Relaxed structures from a DFT study of these cases:
- N on O's site with added F near the interface of amorphous SiO2 on amorphous InGaZnO4 (model 2)
- N on O's site near the interface of amorphous SiO2 on amorphous InGaZnO4 (model 2)

They can include metastable forms and reference structures, such as a clean host or a free molecule. Learned potentials proposed many of the starting structures, and made any amorphous part.

A periodic cell (FGa20In20NO149Si35Zn20, charge +1, net moment 1 μB), relaxed in r2SCAN:
246
Lattice="11 0 0 0 11 0 0 0 26.7144" pbc="T T T"
O 7.07 1.468 0.134
In 8.521 5.846 0.125
O 3.6 9.006 0.116
Zn 9.089 1.149 0.217
O 7.333 3.962 0.491
Zn 10.805 3.513 0.555
O 6.734 6.91 0.641
O 6.813 9.486 0.847
Zn 5.945 0.183 0.892
O 9.803 10.511 0.948
Zn 2.71 7.486 1.141
Ga 2.625 10.469 1.055
O 9.782 7.741 1.172
O 3.982 6.161 1.621
Zn 2.436 2.472 1.67
O 4.297 0.055 1.755
O 9.658 2.409 1.834
O 1.519 9.129 1.761
O 1.107 3.996 1.976
O 1.695 0.78 2.141
O 9.123 5.306 2.131
In 8.534 9.184 2.153
Zn 10.656 0.646 2.388
Zn 10.692 6.551 2.379
In 7.942 3.444 2.523
In 5.771 6.604 2.467
O 1.533 6.779 2.88
O 3.566 3.216 2.982
In 2.852 5.147 3.08
O 7.496 7.659 3.278
O 6.71 1.957 3.356
Ga 4.663 10.266 3.412
O 6.745 4.958 3.47
Ga 1.801 8.528 3.525
O 9.012 10.732 3.503
In 10.98 3.492 3.646
O 3.706 8.711 3.641
O 6.432 10.178 3.808
Zn 4.915 2.319 3.984
Ga 8.419 6.021 3.988
Zn 2.005 0.835 4.217
O 0.212 1.551 4.24
O 4.545 6.156 4.327
O 10.109 6.751 4.331
Ga 7.481 0.629 4.409
O 9.163 4.053 4.442
O 3.92 0.555 4.519
O 1.04 9.956 4.579
O 1.566 4.556 4.974
Zn 7.014 8.617 5.049
Zn 10.144 0.011 5.074
Ga 5.847 5.035 5.181
Ga 3.97 7.603 5.359
O 2.065 7.659 5.411
O 4.632 3.574 5.551
O 7.197 6.548 5.559
O 8.735 1.3 5.671
In 0.361 6.216 5.88
Ga 2.828 3.569 6.011
O 5.165 8.925 6.022
O 2.334 1.786 6.238
Ga 1.455 9.259 6.233
O 8.248 9.697 6.168
O 6.195 1.019 6.255
In 9.019 3.248 6.43
O 7.025 4.219 6.443
In 4.426 0.001 6.534
O 10.868 8.387 6.716
F 0.091 0.057 6.953
O 9.588 5.367 7.036
O 4.283 6.554 6.97
Ga 7.775 5.845 7.24
Zn 7.812 0.452 7.321
Zn 6.095 2.724 7.277
O 2.719 9.93 7.281
Ga 0.959 1.651 7.454
O 10.849 3.079 7.523
Zn 5.563 7.853 7.683
O 2.811 4.048 7.799
Ga 8.574 8.891 7.753
O 1.27 6.249 7.882
N 10.442 8.451 7.994
O 7.463 7.508 8.109
O 8.029 2.265 8.171
Ga 3.086 5.867 8.181
Zn 0.01 4.761 8.482
O 4.387 0.65 8.612
Zn 3.321 2.498 8.876
O 5.368 3.115 9.008
O 7.266 5.169 9.004
O 8.022 10.155 9.001
O 1.641 1.337 9.117
O 5.112 8.753 9.265
In 3.358 9.848 9.276
Ga 0.526 7.61 9.429
O 4.146 5.846 9.736
O 10.371 6.164 9.725
O 2.358 7.881 9.744
Ga 8.534 2.48 9.912
Ga 5.643 4.718 9.862
O 9.947 1.305 10.083
Ga 8.614 5.726 10.133
Zn 9.491 10.463 10.304
In 5.26 1.398 10.44
In 6.732 8.903 10.524
Ga 0.63 1.896 10.559
O 10.86 9.013 10.697
O 3.629 2.646 10.839
O 9.05 4.042 10.793
O 0.952 3.705 10.886
Ga 3.629 7.125 11.141
O 7.244 1.925 11.151
O 7.98 7.09 11.188
O 3.157 10.623 11.151
O 5.764 10.632 11.457
Ga 2.653 3.892 11.674
O 6.002 4.763 11.664
O 8.36 9.712 11.773
O 5.298 7.849 11.924
In 1.356 9.979 11.89
Zn 10.538 4.573 12.026
O 0.735 1.016 12.166
O 2.98 5.663 12.205
In 9.584 8.057 12.39
O 2.709 8.255 12.432
Zn 7.039 3.38 12.568
O 10.796 6.384 12.568
In 7.301 0.314 12.723
In 6.688 6.379 12.825
In 4.237 9.734 12.845
Zn 1.393 7.063 13.275
O 2.522 3.426 13.45
O 6.107 2.017 13.595
O 8.03 4.718 13.617
O 0.259 8.988 13.55
O 10.326 3.483 13.726
O 8.881 0.74 13.904
In 0.909 2.072 13.935
O 8.161 7.503 13.918
O 2.347 10.522 13.918
O 5.584 10.621 14.207
In 3.406 5.097 14.271
O 5.227 6.222 14.42
Si 9.136 4.11 14.665
Si 1.081 9.881 14.671
Si 5.532 1.139 14.836
O 0.079 0.101 15.095
O 2.103 6.534 15.122
Si 9.429 0.006 15.202
O 4.04 1.583 15.258
O 8.906 9.496 15.324
Si 8.119 8.107 15.423
O 8.32 3.042 15.559
O 3.978 8.246 15.622
Si 5.253 7.245 15.715
O 1.561 2.543 15.777
O 9.807 5.116 15.765
O 6.539 8.183 15.784
O 1.425 8.968 15.946
O 6.491 1.262 16.143
Si 2.493 7.774 16.127
Si 3.085 2.486 16.183
O 3.829 4.04 16.189
O 9.057 0.738 16.582
Si 7.922 1.879 16.597
O 8.793 7.292 16.62
O 5.083 6.248 16.975
Si 9.37 5.879 17.132
Si 4.63 4.779 17.466
O 3.14 2.005 17.703
O 2.584 7.466 17.69
O 5.902 3.923 17.886
O 8.228 5.078 17.939
O 7.935 2.433 18.107
O 10.56 6.189 18.178
O 0.732 0.81 18.41
Si 7.376 3.867 18.569
O 3.632 4.871 18.703
Si 1.99 1.804 18.813
Si 2.571 7.928 19.247
O 9.858 9.791 19.24
O 1.369 3.22 19.276
O 2.986 9.472 19.463
Si 10.842 0.067 19.561
Si 10.845 6.569 19.738
O 1.109 7.566 19.802
O 2.869 1.107 19.983
O 3.621 7.066 20.098
O 7.366 3.939 20.169
Si 3.783 5.473 20.211
O 9.917 1.153 20.353
O 9.659 7.44 20.431
O 0.114 5.175 20.536
Si 2.545 10.625 20.528
Si 9.27 9.006 20.582
O 0.948 10.519 20.625
Si 1.239 4.01 20.683
O 5.24 5.271 20.798
O 7.677 9.074 20.928
O 2.638 4.74 21.074
Si 6.486 4.478 21.415
Si 9.379 0.6 21.788
O 0.963 2.865 21.79
O 9.803 9.987 21.818
O 7.755 0.561 21.874
O 3.182 10.512 21.979
O 5.881 3.225 22.232
Si 7.226 10.031 22.19
O 7.327 5.482 22.323
O 5.637 9.879 22.294
O 10.035 1.498 22.957
Si 4.399 10.615 23.009
Si 0.46 2.244 23.182
O 8.851 7.424 23.339
O 4.901 1.092 23.412
O 9.653 4.998 23.388
Si 8.302 5.901 23.538
Si 5.343 2.621 23.605
O 7.845 9.75 23.672
O 1.405 1.199 24.011
O 0.475 3.449 24.245
O 3.995 3.368 24.172
O 1.004 5.971 24.21
Si 8.905 8.706 24.327
O 3.874 9.91 24.355
Si 10.819 4.889 24.474
O 6.513 2.83 24.723
O 3.29 7.314 24.755
O 10.35 9.219 24.765
O 7.654 5.679 24.97
Si 2.111 6.352 25.323
Si 4.048 8.64 25.32
O 5.638 8.345 25.355
Si 1.265 1.242 25.636
Si 3.52 3.517 25.704
O 8.216 8.256 25.754
O 2.783 4.942 25.898
O 10.316 4.928 26.037
O 10.855 1.802 26.214
O 2.451 2.331 26.236
O 1.595 10.779 26.238
Si 6.445 2.932 26.341
O 1.35 7.157 26.503
Si 6.775 8.266 26.468
O 4.83 3.184 26.654
In 0.049 8.997 26.686

A periodic cell (FGa20In20NO149Si35Zn20, charge -1, net moment 1 μB), relaxed in r2SCAN:
246
Lattice="11 0 0 0 11 0 0 0 26.7144" pbc="T T T"
In 0.061 9.021 0.013
In 8.464 5.918 0.123
O 3.517 9.074 0.139
Zn 9.028 1.127 0.164
O 7.299 3.997 0.409
Zn 10.657 3.525 0.629
O 6.698 7.015 0.674
O 6.804 9.604 0.878
O 9.78 10.51 0.918
Zn 5.975 0.364 1.101
Ga 2.563 10.531 1.129
O 9.774 7.717 1.154
Zn 2.648 7.586 1.259
O 9.483 2.344 1.738
Zn 2.242 2.572 1.7
O 3.954 6.272 1.658
O 4.251 0.078 1.792
O 1.461 9.194 1.851
O 0.91 4.04 2.061
O 9.035 5.351 2.11
In 8.545 9.157 2.115
O 1.613 0.849 2.197
Zn 10.574 0.722 2.409
Zn 10.671 6.497 2.389
In 7.894 3.507 2.455
In 5.727 6.68 2.52
O 3.621 3.386 2.641
O 1.485 6.827 2.893
O 6.589 1.875 2.985
In 2.853 5.235 3.157
O 7.479 7.703 3.3
Ga 4.573 10.257 3.446
O 9.025 10.743 3.447
O 6.672 4.974 3.453
Zn 4.793 2.349 3.696
Ga 1.673 8.546 3.701
O 3.593 8.744 3.692
O 6.368 10.21 3.764
In 0.025 3.607 3.907
Ga 7.49 0.644 4.045
Ga 8.36 6.027 4.014
Zn 1.826 0.761 4.286
O 0.04 1.592 4.273
O 9.044 4.038 4.379
O 4.487 6.242 4.395
O 10.068 6.706 4.353
O 3.866 0.639 4.451
O 0.9 9.957 4.695
O 1.682 4.518 4.926
Zn 6.977 8.677 5.054
Zn 9.94 0.06 5.217
Ga 5.763 5.036 5.169
O 4.611 3.523 5.274
O 7.135 6.53 5.543
O 1.925 7.699 5.483
Ga 3.829 7.701 5.462
O 8.248 1.355 5.572
O 5.131 9.042 5.949
Ga 2.891 3.541 5.981
In 0.18 6.554 6.109
O 8.35 9.685 6.073
O 2.353 1.75 6.228
In 8.872 3.257 6.363
In 4.096 0.116 6.486
O 6.875 4.23 6.512
Ga 0.954 9.508 6.586
O 10.913 0.092 6.934
O 5.939 0.945 6.952
O 9.455 5.344 7.012
O 4.316 6.735 7.039
O 10.838 3.147 7.088
O 2.661 9.815 7.212
Zn 7.805 0.329 7.348
Ga 0.814 1.617 7.332
Ga 7.69 5.883 7.255
Zn 6.177 2.77 7.545
N 10.79 8.263 7.497
Zn 5.698 8.041 7.581
Ga 8.97 8.806 7.574
O 3.245 4.12 7.673
O 1.317 6.003 7.896
O 7.607 7.603 8.022
O 8.112 2.239 8.176
Ga 3.155 5.933 8.201
Zn 10.952 4.632 8.332
O 4.2 0.707 8.64
Zn 3.345 2.64 8.899
O 8.291 10.042 8.858
O 1.499 2.036 8.965
O 7.203 5.239 9.031
Ga 0.513 7.52 9.178
O 5.207 8.847 9.205
In 3.299 9.717 9.213
O 5.449 3.026 9.262
O 10.387 6.031 9.628
O 2.427 7.708 9.604
F 1.236 10.512 9.586
O 4.189 5.773 9.784
Ga 8.527 2.396 9.961
Ga 5.676 4.688 9.981
Ga 8.653 5.68 10.087
O 9.955 1.262 10.168
Zn 9.728 10.339 10.162
In 6.883 8.883 10.396
In 5.101 1.259 10.582
Ga 0.651 1.875 10.562
O 10.859 8.714 10.641
O 8.968 4 10.834
O 3.535 2.593 10.887
Ga 3.658 7.063 11.101
O 3.369 10.579 11.134
O 7.227 1.875 11.187
O 0.892 3.639 11.157
O 8.014 7.039 11.164
O 5.906 10.539 11.441
O 8.484 9.688 11.676
In 1.428 9.922 11.701
Ga 2.623 3.86 11.752
O 5.984 4.729 11.79
O 5.325 7.795 11.883
O 0.85 0.937 12.137
Zn 10.439 4.52 12.101
O 2.974 5.642 12.237
In 9.648 8.003 12.319
O 2.711 8.219 12.315
Zn 7.08 3.333 12.596
In 7.423 0.261 12.656
O 10.76 6.295 12.693
In 6.743 6.384 12.812
In 4.329 9.64 12.796
Zn 1.433 6.985 13.165
O 0.32 8.991 13.432
O 2.66 3.37 13.531
O 6.175 1.94 13.628
O 8.092 4.679 13.662
O 10.339 3.361 13.794
In 0.992 2.02 13.892
O 8.184 7.541 13.899
O 2.46 10.457 13.865
O 8.905 0.66 13.951
O 5.643 10.524 14.193
In 3.515 5.084 14.258
O 5.307 6.228 14.437
Si 1.159 9.841 14.556
Si 9.168 4.029 14.712
Si 5.613 1.025 14.84
O 0.163 0.053 15.045
O 2.18 6.5 15.077
Si 9.524 10.948 15.222
O 4.141 1.494 15.322
Si 8.173 8.078 15.425
O 9.023 9.434 15.426
O 8.296 3.003 15.609
O 4.035 8.226 15.645
Si 5.317 7.239 15.735
O 1.627 2.433 15.766
O 9.875 5.001 15.83
O 6.599 8.181 15.828
O 1.454 8.921 15.85
Si 2.528 7.748 16.072
O 6.583 1.102 16.154
Si 3.153 2.432 16.164
O 3.894 3.997 16.174
O 9.183 0.723 16.596
Si 7.974 1.791 16.612
O 8.798 7.181 16.595
O 5.144 6.216 16.982
Si 9.399 5.802 17.152
Si 4.675 4.743 17.449
O 2.572 7.456 17.649
O 3.179 2.03 17.718
O 5.93 3.876 17.901
O 8.279 4.993 17.986
O 7.94 2.34 18.132
O 10.564 6.178 18.21
O 0.753 0.834 18.404
Si 7.401 3.785 18.584
O 3.657 4.864 18.672
Si 2.014 1.826 18.806
Si 2.576 7.941 19.192
O 9.856 9.816 19.244
O 1.391 3.238 19.287
O 2.994 9.487 19.403
Si 10.857 0.086 19.546
Si 10.866 6.59 19.753
O 1.121 7.599 19.78
O 2.878 1.115 19.984
O 3.628 7.083 20.048
O 7.372 3.866 20.189
Si 3.822 5.494 20.164
O 9.947 1.183 20.341
O 9.687 7.47 20.454
Si 2.559 10.62 20.495
O 0.17 5.21 20.567
Si 9.286 9.036 20.598
O 0.963 10.511 20.596
Si 1.288 4.034 20.694
O 5.306 5.34 20.708
O 7.694 9.105 20.955
O 2.703 4.753 21.056
Si 6.479 4.483 21.391
O 7.768 0.601 21.848
Si 9.394 0.643 21.776
O 1.009 2.896 21.806
O 9.825 10.033 21.817
O 3.207 10.463 21.934
O 5.75 3.284 22.181
Si 7.245 10.078 22.211
O 7.335 5.459 22.315
O 5.66 9.912 22.339
O 10.036 1.558 22.934
Si 4.382 10.63 23.009
Si 0.465 2.291 23.194
O 8.77 7.482 23.331
O 4.836 1.134 23.358
O 9.654 5.08 23.41
Si 8.276 5.942 23.54
Si 5.257 2.669 23.571
O 7.89 9.839 23.685
O 1.383 1.232 24.026
O 3.91 3.391 24.163
O 0.459 3.504 24.238
O 0.996 6.014 24.269
O 3.821 9.949 24.348
Si 8.887 8.739 24.355
Si 10.803 4.937 24.514
O 6.466 2.9 24.636
O 3.272 7.363 24.794
O 10.355 9.176 24.785
O 7.609 5.736 24.96
Si 2.107 6.395 25.384
O 5.594 8.456 25.398
Si 3.996 8.71 25.364
Si 1.222 1.287 25.658
Si 3.482 3.541 25.718
O 8.162 8.326 25.767
O 2.787 4.984 25.93
O 10.267 4.951 26.058
O 10.799 1.842 26.187
O 2.39 2.386 26.244
Si 6.425 2.954 26.264
O 1.56 10.836 26.279
Si 6.731 8.38 26.512
O 4.819 3.181 26.595
O 1.342 7.194 26.558
O 7.028 1.474 26.711

A periodic cell (FGa20In20NO149Si35Zn20, charge +3, net moment 1 μB), relaxed in r2SCAN:
246
Lattice="11 0 0 0 11 0 0 0 26.7144" pbc="T T T"
O 6.95 1.319 0.026
In 8.415 5.782 0.121
O 3.416 8.956 0.122
O 7.291 3.808 0.449
Zn 10.709 3.424 0.662
O 6.623 6.823 0.651
O 6.635 9.399 0.845
O 9.578 10.393 0.792
Zn 5.764 0.095 0.864
O 9.631 7.655 1.149
Ga 2.447 10.369 1.119
Zn 2.563 7.456 1.213
Zn 2.399 2.35 1.676
O 3.844 6.147 1.68
O 4.116 10.968 1.786
O 1.363 9.045 1.88
O 1.081 3.863 2.025
O 9.72 2.386 2.145
In 8.376 9.129 2.126
Zn 10.429 0.502 2.159
O 9.003 5.248 2.158
O 1.437 0.736 2.272
Zn 10.586 6.479 2.33
In 7.878 3.384 2.455
In 5.644 6.549 2.479
O 3.579 3.151 2.9
O 1.375 6.656 2.976
In 2.758 5.042 3.084
O 7.313 7.651 3.25
O 6.668 1.923 3.316
O 6.732 4.916 3.448
Ga 4.533 10.156 3.438
O 8.987 10.705 3.42
In 0.08 3.127 3.714
Ga 1.554 8.393 3.679
O 3.46 8.681 3.845
O 6.33 10.135 3.753
Ga 8.315 6.107 3.904
Zn 4.858 2.251 3.959
Zn 1.909 0.579 4.235
O 9.912 7.013 4.258
Ga 7.396 0.586 4.393
O 4.493 6.144 4.425
O 3.825 0.502 4.497
O 9.65 4.283 4.661
O 0.825 9.81 4.764
O 0.45 1.558 5.015
O 1.631 4.458 4.955
Zn 6.877 8.571 5.047
Ga 5.873 5 5.144
Zn 10.084 10.919 5.07
O 4.696 3.547 5.515
In 0.039 5.861 5.541
O 7.193 6.499 5.545
Ga 3.787 7.554 5.48
O 8.724 1.292 5.562
O 1.734 7.492 5.575
O 8.29 9.655 6.02
O 6.22 0.916 6.139
Ga 2.921 3.639 6.052
O 5.138 8.836 6.071
O 7.127 4.137 6.318
In 9.093 3.191 6.415
O 2.701 1.821 6.54
Ga 1.28 9.128 6.462
In 4.405 10.938 6.484
Zn 6.141 2.667 7.125
F 0.035 10.963 7.099
Ga 0.968 1.603 7.213
O 9.61 5.369 7.161
Ga 7.744 5.776 7.241
O 3.96 6.702 7.154
O 2.733 9.853 7.234
Zn 7.848 0.434 7.271
O 10.878 3.025 7.524
Ga 8.452 8.807 7.593
O 2.796 4.155 7.795
Zn 5.413 7.791 7.822
N 10.146 7.954 8.026
O 0.372 8.512 7.993
O 8.052 2.232 8.109
O 7.33 7.468 8.056
Ga 2.936 5.878 8.444
Zn 3.369 2.329 8.472
O 4.565 0.442 8.562
Zn 10.887 4.635 8.612
O 5.242 2.937 8.785
O 7.043 5.046 8.877
O 8.155 10.114 8.886
O 1.716 1.38 9.012
O 1.171 5.978 8.969
O 9.964 7.364 9.188
In 3.395 9.846 9.263
O 5.105 8.575 9.551
Ga 8.613 2.564 9.815
O 4.197 5.819 9.836
O 2.565 7.976 9.832
Ga 5.43 4.438 9.896
Ga 0.772 7.5 10.028
O 10.017 1.417 10.086
Zn 9.666 10.523 10.15
O 9.421 4.318 10.26
Ga 8.033 5.597 10.298
In 5.17 1.369 10.424
Ga 0.742 1.971 10.444
In 6.9 8.973 10.533
O 0.12 9.271 10.749
O 1.181 3.741 10.862
O 7.322 2.148 11.086
O 4.356 3.247 11.077
Ga 3.968 7.319 11.079
O 3.42 10.934 11.091
O 8.165 7.181 11.195
O 6.54 4.994 11.405
O 5.976 10.732 11.447
Ga 2.849 4.113 11.631
O 8.531 9.85 11.688
Zn 10.75 4.744 11.819
O 0.216 6.695 11.785
In 1.622 10.219 11.903
O 0.868 1.168 12.1
O 5.573 7.964 12.083
O 3.132 5.887 12.257
In 9.784 8.268 12.323
O 2.993 8.505 12.333
In 7.499 0.508 12.638
Zn 6.97 3.498 12.59
In 6.893 6.542 12.944
In 4.481 9.873 12.876
Zn 1.695 7.231 13.113
O 2.62 3.55 13.371
O 6.188 2.104 13.575
O 10.474 3.8 13.567
O 8.104 4.822 13.554
O 0.494 8.949 13.558
O 9.081 0.878 13.823
In 0.985 2.257 13.828
O 8.553 7.52 13.909
O 2.486 10.634 13.886
O 5.778 10.724 14.241
In 3.474 5.158 14.314
O 5.361 6.165 14.427
Si 9.249 4.26 14.586
Si 1.246 9.946 14.658
Si 5.658 1.239 14.853
O 0.204 0.138 15.025
O 2.186 6.667 15.036
Si 9.565 0.114 15.14
O 8.953 9.636 15.23
O 4.152 1.641 15.277
O 8.521 3.094 15.414
Si 8.336 8.176 15.394
O 6.73 8.089 15.632
O 4.15 8.238 15.633
O 1.63 2.62 15.679
O 9.836 5.251 15.734
Si 5.401 7.208 15.713
O 1.646 9.105 15.959
O 6.639 1.429 16.126
Si 2.63 7.839 16.114
Si 3.132 2.517 16.168
O 3.873 4.074 16.192
O 9.199 0.842 16.521
Si 8.095 2.012 16.535
O 9.01 7.463 16.654
O 5.197 6.243 16.989
Si 9.405 5.969 17.139
Si 4.68 4.789 17.481
O 3.084 2.016 17.678
O 2.653 7.461 17.663
O 5.928 3.897 17.904
O 8.149 5.247 17.861
O 8.137 2.617 18.017
O 10.576 6.101 18.227
O 0.688 0.812 18.393
Si 7.425 3.962 18.538
O 3.635 4.881 18.676
Si 1.951 1.795 18.806
Si 2.581 7.912 19.23
O 9.809 9.777 19.222
O 1.335 3.2 19.308
Si 10.798 0.053 19.538
O 2.984 9.456 19.453
Si 10.859 6.545 19.771
O 1.107 7.559 19.757
O 2.84 1.082 19.958
O 7.407 3.961 20.145
O 3.598 7.041 20.114
Si 3.775 5.45 20.2
O 9.87 1.131 20.342
O 9.661 7.422 20.437
Si 2.506 10.602 20.507
O 0.141 5.177 20.609
Si 9.236 8.98 20.563
O 0.908 10.492 20.589
Si 1.24 3.983 20.722
O 5.251 5.249 20.738
O 7.637 9.025 20.903
O 2.665 4.68 21.077
Si 6.459 4.426 21.38
O 7.687 0.513 21.85
Si 9.312 0.565 21.763
O 0.949 2.847 21.847
O 9.753 9.961 21.807
O 3.106 10.489 21.977
Si 7.152 9.981 22.149
O 5.796 3.176 22.174
O 7.257 5.405 22.349
O 5.563 9.818 22.268
O 9.951 1.469 22.944
Si 4.33 10.555 22.996
Si 0.386 2.186 23.194
O 4.851 1.028 23.402
O 8.78 7.338 23.362
Si 5.259 2.57 23.55
O 9.546 4.884 23.463
Si 8.215 5.822 23.564
O 7.754 9.693 23.643
O 1.272 1.101 24.055
O 3.897 3.279 24.158
O 0.388 3.345 24.316
O 0.872 5.881 24.285
Si 8.784 8.64 24.314
O 3.79 9.859 24.353
Si 10.71 4.777 24.544
O 6.436 2.797 24.668
O 3.117 7.269 24.778
O 10.219 9.184 24.765
O 7.539 5.63 24.991
Si 3.895 8.587 25.326
Si 1.998 6.261 25.371
O 5.47 8.235 25.385
Si 1.117 1.179 25.669
Si 3.424 3.423 25.691
O 8.071 8.218 25.744
O 2.711 4.859 25.919
O 10.209 4.806 26.115
O 10.681 1.713 26.275
O 2.328 2.25 26.265
Si 6.357 2.825 26.28
O 1.412 10.728 26.334
Zn 8.892 0.872 26.516
Si 6.634 8.175 26.462
O 4.747 3.064 26.625
O 1.228 7.047 26.577
In 10.917 8.859 26.653

A periodic cell (FGa20In20NO149Si35Zn20, charge +2), relaxed in r2SCAN:
246
Lattice="11 0 0 0 11 0 0 0 26.7144" pbc="T T T"
O 7.084 1.465 0.148
In 8.534 5.84 0.12
O 3.607 8.986 0.117
Zn 9.096 1.13 0.199
Zn 10.836 3.497 0.52
O 7.345 3.957 0.494
O 6.747 6.898 0.642
O 6.818 9.471 0.849
Zn 5.953 0.17 0.885
O 9.808 10.498 0.949
Ga 2.638 10.444 1.048
Zn 2.716 7.47 1.127
O 9.794 7.73 1.176
Zn 2.466 2.439 1.642
O 3.985 6.153 1.622
O 4.309 0.027 1.76
O 9.684 2.411 1.844
O 1.526 9.105 1.762
O 1.136 3.973 1.949
O 1.714 0.754 2.142
In 8.537 9.168 2.148
O 9.139 5.306 2.15
Zn 10.677 0.617 2.365
Zn 10.695 6.542 2.382
In 7.944 3.426 2.511
In 5.785 6.577 2.458
O 1.527 6.747 2.899
O 3.575 3.176 2.979
In 2.856 5.107 3.05
O 7.507 7.637 3.281
O 6.73 1.935 3.36
Ga 4.664 10.24 3.415
O 6.757 4.936 3.465
Ga 1.789 8.502 3.516
O 9.018 10.703 3.513
In 10.965 3.443 3.578
O 3.686 8.695 3.678
O 6.431 10.15 3.821
Zn 4.932 2.289 3.974
Ga 8.43 6.008 3.995
Zn 2.028 0.837 4.209
O 0.23 1.524 4.224
O 4.55 6.127 4.32
Ga 7.493 0.6 4.407
O 9.193 4.05 4.444
O 10.121 6.77 4.37
O 3.93 0.53 4.53
O 1.032 9.918 4.601
O 1.588 4.5 4.942
Zn 7.002 8.589 5.044
Zn 10.176 0.015 5.06
Ga 5.853 5.004 5.166
O 2.045 7.614 5.439
Ga 3.976 7.568 5.353
O 4.648 3.541 5.547
O 7.197 6.527 5.559
O 8.754 1.273 5.671
In 0.4 6.084 5.832
Ga 2.848 3.536 6.003
O 5.16 8.895 6.04
O 2.337 1.763 6.239
Ga 1.546 9.235 6.217
O 8.237 9.658 6.183
O 6.218 0.996 6.255
In 9.032 3.227 6.418
O 7.035 4.188 6.425
In 4.453 10.983 6.542
O 10.816 8.531 6.806
F 0.089 0.065 6.969
O 9.581 5.356 7.017
O 4.265 6.531 6.968
Ga 7.76 5.805 7.231
Zn 7.841 0.448 7.319
Zn 6.101 2.704 7.272
O 2.736 9.93 7.31
Ga 0.963 1.659 7.459
O 10.857 3.091 7.524
Zn 5.512 7.824 7.714
O 2.803 4.04 7.784
O 1.247 6.252 7.846
Ga 8.467 8.849 7.768
N 10.413 8.432 7.986
O 7.414 7.452 8.137
O 8.033 2.258 8.165
Ga 3.059 5.855 8.174
Zn 10.969 4.792 8.483
O 4.402 0.651 8.617
Zn 3.322 2.504 8.878
O 5.361 3.11 8.993
O 7.25 5.134 9
O 8.038 10.142 9.009
O 1.644 1.349 9.127
O 5.113 8.754 9.291
In 3.374 9.874 9.306
Ga 0.545 7.668 9.531
O 10.267 6.324 9.58
O 4.127 5.85 9.731
O 2.369 7.885 9.727
Ga 8.53 2.525 9.903
Ga 5.617 4.71 9.858
O 9.942 1.347 10.086
Ga 8.563 5.772 10.12
Zn 9.481 10.517 10.325
In 5.26 1.418 10.453
Ga 0.627 1.942 10.551
In 6.723 8.919 10.564
O 9.13 4.104 10.702
O 10.883 9.09 10.681
O 3.644 2.692 10.837
O 0.959 3.757 10.854
Ga 3.644 7.136 11.149
O 7.25 1.975 11.155
O 7.965 7.121 11.202
O 3.179 10.668 11.17
O 5.779 10.657 11.467
Ga 2.651 3.926 11.671
O 6.008 4.789 11.651
O 8.37 9.741 11.785
O 5.3 7.867 11.948
In 1.368 10.044 11.912
Zn 10.539 4.589 12.035
O 0.736 1.067 12.163
O 2.986 5.692 12.217
O 10.845 6.446 12.402
In 9.576 8.091 12.412
O 2.708 8.291 12.402
Zn 6.992 3.399 12.594
In 7.303 0.348 12.738
In 6.682 6.39 12.846
In 4.239 9.749 12.869
Zn 1.405 7.085 13.256
O 2.498 3.452 13.442
O 0.261 8.996 13.547
O 6.08 2.027 13.594
O 8.03 4.732 13.592
O 10.329 3.529 13.721
O 8.896 0.783 13.893
In 0.898 2.099 13.948
O 8.181 7.494 13.929
O 2.337 10.535 13.922
O 5.585 10.636 14.22
In 3.39 5.101 14.293
O 5.219 6.218 14.426
Si 9.125 4.136 14.662
Si 1.072 9.892 14.681
Si 5.515 1.155 14.849
O 0.07 0.114 15.092
O 2.081 6.554 15.105
Si 9.42 0.034 15.195
O 4.021 1.595 15.259
O 8.876 9.527 15.284
Si 8.117 8.126 15.427
O 8.315 3.059 15.544
O 3.968 8.247 15.611
Si 5.244 7.248 15.719
O 1.551 2.569 15.784
O 9.782 5.158 15.752
O 6.533 8.183 15.768
O 1.417 8.98 15.951
O 6.482 1.295 16.144
Si 2.482 7.782 16.128
Si 3.073 2.495 16.198
O 3.818 4.048 16.199
O 9.044 0.756 16.575
Si 7.917 1.906 16.598
O 8.808 7.34 16.632
O 5.069 6.257 16.98
Si 9.36 5.911 17.134
Si 4.622 4.787 17.478
O 3.128 2.001 17.711
O 2.577 7.466 17.687
O 5.897 3.932 17.886
O 8.204 5.114 17.923
O 7.947 2.467 18.101
O 10.556 6.191 18.177
O 0.724 0.809 18.417
Si 7.373 3.894 18.567
O 3.623 4.87 18.713
Si 1.981 1.801 18.827
Si 2.567 7.927 19.249
O 9.851 9.79 19.243
O 1.363 3.219 19.284
O 2.979 9.471 19.462
Si 10.835 0.064 19.569
Si 10.839 6.567 19.741
O 1.106 7.559 19.803
O 2.863 1.104 19.993
O 3.621 7.066 20.097
O 7.369 3.963 20.166
Si 3.772 5.473 20.223
O 9.911 1.148 20.364
O 9.652 7.436 20.431
O 0.1 5.171 20.537
Si 2.539 10.619 20.534
Si 9.263 9.002 20.583
O 0.942 10.513 20.631
Si 1.228 4.011 20.689
O 5.227 5.263 20.812
O 7.67 9.068 20.929
O 2.623 4.747 21.082
Si 6.484 4.48 21.418
Si 9.372 0.592 21.797
O 0.953 2.869 21.8
O 9.795 9.978 21.824
O 7.749 0.553 21.887
O 3.175 10.502 21.986
O 5.899 3.215 22.232
Si 7.219 10.022 22.192
O 7.32 5.486 22.33
O 5.631 9.867 22.297
O 10.031 1.485 22.969
Si 4.396 10.607 23.009
Si 0.455 2.234 23.185
O 8.866 7.412 23.346
O 4.902 1.083 23.415
O 9.65 4.981 23.389
Si 8.305 5.894 23.537
Si 5.355 2.61 23.6
O 7.835 9.733 23.676
O 1.409 1.187 24.007
O 4.01 3.363 24.17
O 1.006 5.956 24.206
O 0.47 3.43 24.261
Si 8.907 8.7 24.323
O 3.877 9.903 24.363
Si 10.82 4.877 24.468
O 6.522 2.814 24.726
O 3.293 7.299 24.756
O 10.348 9.227 24.763
O 7.658 5.671 24.972
Si 2.114 6.335 25.317
Si 4.054 8.626 25.315
O 5.643 8.329 25.357
Si 1.276 1.22 25.628
Si 3.531 3.506 25.698
O 8.228 8.244 25.759
O 2.785 4.926 25.899
O 10.322 4.923 26.038
O 10.867 1.776 26.224
O 2.465 2.31 26.232
O 1.601 10.758 26.238
Si 6.453 2.925 26.34
O 1.351 7.14 26.501
Si 6.783 8.253 26.464
O 4.838 3.178 26.657
In 0.053 8.981 26.671
